Relaxed surfaces of NiCu5 (P-3m1)

Miller indices refer to the conventional cell with roughly a = 2.5 Å, c = 12.3 Å. A slab's termination, or an adsorbate's site, needn't be the most stable one. Unless it was free, the lattice is the bulk crystal's, which may come from another functional.

A (10-11) slab (50 Cu and 10 Ni atoms), relaxed in r2SCAN:
60
Lattice="2.5123 0 0 0 25.0404 0 0 0 24.8532" pbc="T T F"
Cu 0 6.083 7.162
Cu 1.256 10.306 7.246
Cu 0 22.838 7.256
Cu 0 3.811 8.138
Cu 1.256 7.99 8.106
Cu 1.256 16.329 8.175
Cu 0 20.53 8.167
Ni 0 12.119 8.293
Ni 1.256 24.657 8.296
Cu 0 1.534 9.112
Cu 1.256 14.037 9.11
Cu 0 18.24 9.109
Cu 1.256 5.691 9.219
Cu 0 9.833 9.288
Cu 1.256 22.375 9.294
Cu 1.256 3.396 10.25
Cu 0 15.923 10.229
Cu 0 7.586 10.318
Ni 1.256 11.743 10.322
Cu 1.256 20.089 10.28
Ni 0 24.274 10.326
Cu 1.256 1.127 11.292
Cu 0 13.644 11.286
Cu 1.256 17.836 11.319
Cu 0 5.309 11.371
Cu 1.256 9.494 11.422
Cu 0 22.012 11.42
Cu 0 3.032 12.41
Ni 0 11.386 12.427
Cu 1.256 15.554 12.371
Cu 0 19.74 12.444
Ni 1.256 23.906 12.427
Cu 1.256 7.218 12.482
Cu 0 0.76 13.433
Cu 1.256 13.277 13.432
Cu 1.256 4.936 13.535
Cu 0 17.463 13.482
Cu 0 9.128 13.567
Cu 1.256 21.644 13.561
Ni 1.256 11.028 14.531
Cu 0 15.186 14.535
Ni 0 23.538 14.527
Cu 1.256 2.683 14.574
Cu 0 6.849 14.624
Cu 1.256 19.376 14.604
Cu 1.256 0.397 15.559
Cu 0 12.939 15.565
Cu 1.256 17.08 15.634
Cu 0 4.532 15.745
Cu 1.256 8.735 15.743
Cu 0 21.238 15.741
Ni 0 10.652 16.56
Ni 1.256 23.155 16.557
Cu 0 2.242 16.686
Cu 1.256 6.443 16.678
Cu 1.256 14.782 16.748
Cu 0 18.961 16.715
Cu 1.256 12.465 17.608
Cu 0 24.974 17.597
Cu 0 16.688 17.692

A (20-25) slab (60 Cu and 12 Ni atoms, net moment 0.1 μB), relaxed in r2SCAN with the first 27 atoms held:
72
Lattice="2.5123 0 0 1.2562 26.9524 0 0 0 27.0538" pbc="T T F"
Cu 2.512 4.608 11.543
Cu 1.256 13.562 11.53
Ni 2.512 22.561 11.536
Cu 2.512 2.128 12.034
Cu 1.256 11.083 12.021
Cu 2.512 20.125 12.047
Ni 1.256 8.646 12.532
Cu 2.512 17.645 12.538
Cu 1.256 26.6 12.525
Cu 1.256 6.209 13.042
Cu 2.512 15.165 13.029
Cu 1.256 24.12 13.017
Cu 1.256 3.73 13.533
Cu 2.512 12.684 13.52
Ni 1.256 21.683 13.527
Cu 1.256 1.249 14.025
Cu 2.512 10.205 14.012
Cu 1.256 19.246 14.037
Ni 2.512 7.768 14.522
Cu 1.256 16.767 14.529
Cu 2.512 25.721 14.516
Cu 2.512 5.331 15.033
Cu 1.256 14.287 15.02
Cu 2.512 23.242 15.007
Cu 2.512 2.852 15.524
Cu 1.256 11.806 15.511
Ni 2.512 20.805 15.518
Cu 2.512 8.85 7.238
Cu 2.512 6.371 7.589
Ni 2.512 24.242 7.756
Cu 2.512 3.902 8.062
Cu 2.512 21.84 8.1
Cu 2.512 1.443 8.551
Cu 2.512 19.399 8.574
Ni 1.256 10.37 8.699
Cu 1.256 25.937 8.968
Cu 1.256 7.923 9.103
Cu 2.512 16.937 9.065
Cu 1.256 5.472 9.535
Cu 2.512 14.472 9.563
Ni 1.256 23.411 9.587
Cu 1.256 3.006 10.022
Cu 2.512 12.017 9.992
Cu 1.256 20.983 10.051
Cu 1.256 0.521 10.507
Cu 1.256 18.52 10.529
Ni 2.512 9.512 10.582
Cu 1.256 16.046 11.021
Cu 2.512 25.013 11.01
Cu 2.512 7.067 11.071
Cu 2.512 0.367 16.036
Cu 1.256 9.35 15.984
Cu 2.512 18.359 16.029
Ni 1.256 6.904 16.471
Cu 2.512 15.897 16.546
Cu 1.256 24.844 16.525
Cu 2.512 13.42 17.036
Cu 1.256 22.381 16.988
Cu 1.256 4.397 17.063
Ni 1.256 19.924 17.444
Cu 1.256 1.938 17.491
Cu 2.512 10.952 17.52
Cu 2.512 8.498 17.952
Cu 1.256 17.498 18.004
Cu 2.512 26.418 17.99
Ni 2.512 6.048 18.355
Cu 1.256 15.009 18.498
Cu 2.512 23.944 18.475
Cu 2.512 21.463 18.866
Cu 1.256 12.529 18.992
Cu 1.256 10.053 19.464
Cu 1.256 7.571 19.815

A (10-10) slab (50 Cu and 10 Ni atoms), relaxed in r2SCAN:
60
Lattice="2.5123 0 0 0 24.6594 0 0 0 24.2935" pbc="T T F"
Cu 0 4.153 7.146
Cu 0 16.482 7.146
Cu 0 10.369 7.22
Cu 0 22.699 7.22
Cu 1.256 6.183 7.779
Cu 1.256 18.513 7.779
Ni 1.256 0.007 7.944
Ni 1.256 12.337 7.944
Cu 0 2.035 8.434
Cu 0 14.365 8.434
Cu 0 8.22 8.461
Cu 0 20.55 8.461
Cu 1.256 4.078 9.233
Cu 1.256 16.408 9.233
Cu 1.256 10.255 9.309
Cu 1.256 22.584 9.309
Cu 0 6.173 9.956
Ni 0 12.317 10.009
Cu 0 18.502 9.956
Ni 0 24.646 10.009
Cu 1.256 2.024 10.648
Cu 1.256 14.354 10.648
Cu 1.256 8.225 10.7
Cu 1.256 20.554 10.7
Cu 0 4.099 11.401
Cu 0 16.429 11.401
Cu 0 10.295 11.471
Cu 0 22.625 11.471
Ni 1.256 0 12.147
Cu 1.256 6.165 12.147
Ni 1.256 12.33 12.147
Cu 1.256 18.495 12.147
Cu 0 2.034 12.822
Cu 0 14.364 12.822
Cu 0 8.23 12.892
Cu 0 20.56 12.892
Cu 1.256 4.105 13.593
Cu 1.256 10.306 13.646
Cu 1.256 16.435 13.593
Cu 1.256 22.636 13.646
Ni 0 0.013 14.285
Cu 0 6.157 14.338
Ni 0 12.343 14.285
Cu 0 18.487 14.338
Cu 1.256 2.075 14.985
Cu 1.256 14.405 14.985
Cu 1.256 8.251 15.061
Cu 1.256 20.581 15.061
Cu 0 4.109 15.833
Cu 0 16.439 15.833
Cu 0 10.294 15.86
Cu 0 22.624 15.86
Ni 1.256 12.323 16.35
Ni 1.256 24.652 16.35
Cu 1.256 6.147 16.514
Cu 1.256 18.476 16.514
Cu 0 1.961 17.074
Cu 0 8.177 17.147
Cu 0 14.29 17.074
Cu 0 20.507 17.147

A (01-14) slab (60 Cu and 12 Ni atoms), relaxed in r2SCAN:
72
Lattice="2.5123 0 0 0 30.1836 0 0 0 24.2315" pbc="T T F"
Cu 1.256 7.087 7.171
Cu 1.256 14.652 7.189
Cu 1.256 22.179 7.171
Cu 1.256 29.743 7.189
Cu 0 5.002 7.672
Cu 0 20.094 7.672
Ni 0 12.662 7.809
Ni 0 27.754 7.809
Cu 1.256 2.906 8.216
Cu 1.256 17.997 8.216
Cu 1.256 10.571 8.259
Cu 1.256 25.662 8.259
Cu 0 0.852 8.842
Cu 0 8.471 8.786
Cu 0 15.943 8.842
Cu 0 23.563 8.786
Cu 1.256 6.306 9.451
Ni 1.256 13.868 9.515
Cu 1.256 21.398 9.451
Ni 1.256 28.96 9.515
Cu 0 4.159 10.01
Cu 0 19.25 10.01
Cu 0 11.767 10.086
Cu 0 26.859 10.086
Cu 1.256 2.058 10.623
Cu 1.256 9.656 10.629
Cu 1.256 17.15 10.623
Cu 1.256 24.748 10.629
Ni 0 0.013 11.246
Cu 0 7.558 11.214
Ni 0 15.105 11.246
Cu 0 22.65 11.214
Cu 1.256 5.435 11.793
Cu 1.256 13.033 11.845
Cu 1.256 20.527 11.793
Cu 1.256 28.125 11.845
Cu 0 3.313 12.386
Cu 0 10.912 12.439
Cu 0 18.405 12.386
Cu 0 26.004 12.439
Ni 1.256 1.242 12.986
Cu 1.256 8.788 13.017
Ni 1.256 16.334 12.986
Cu 1.256 23.88 13.017
Cu 0 6.691 13.602
Cu 0 14.288 13.608
Cu 0 21.783 13.602
Cu 0 29.38 13.608
Cu 1.256 4.579 14.145
Cu 1.256 19.671 14.145
Cu 1.256 12.188 14.221
Cu 1.256 27.28 14.221
Ni 0 2.478 14.717
Ni 0 17.57 14.717
Cu 0 10.04 14.781
Cu 0 25.132 14.781
Cu 1.256 0.403 15.39
Cu 1.256 7.875 15.445
Cu 1.256 15.495 15.39
Cu 1.256 22.967 15.445
Cu 0 5.776 15.973
Cu 0 13.441 16.016
Cu 0 20.868 15.973
Cu 0 28.533 16.016
Ni 1.256 3.684 16.422
Ni 1.256 18.776 16.422
Cu 1.256 11.345 16.56
Cu 1.256 26.437 16.56
Cu 0 1.695 17.042
Cu 0 16.787 17.042
Cu 0 9.259 17.06
Cu 0 24.351 17.06
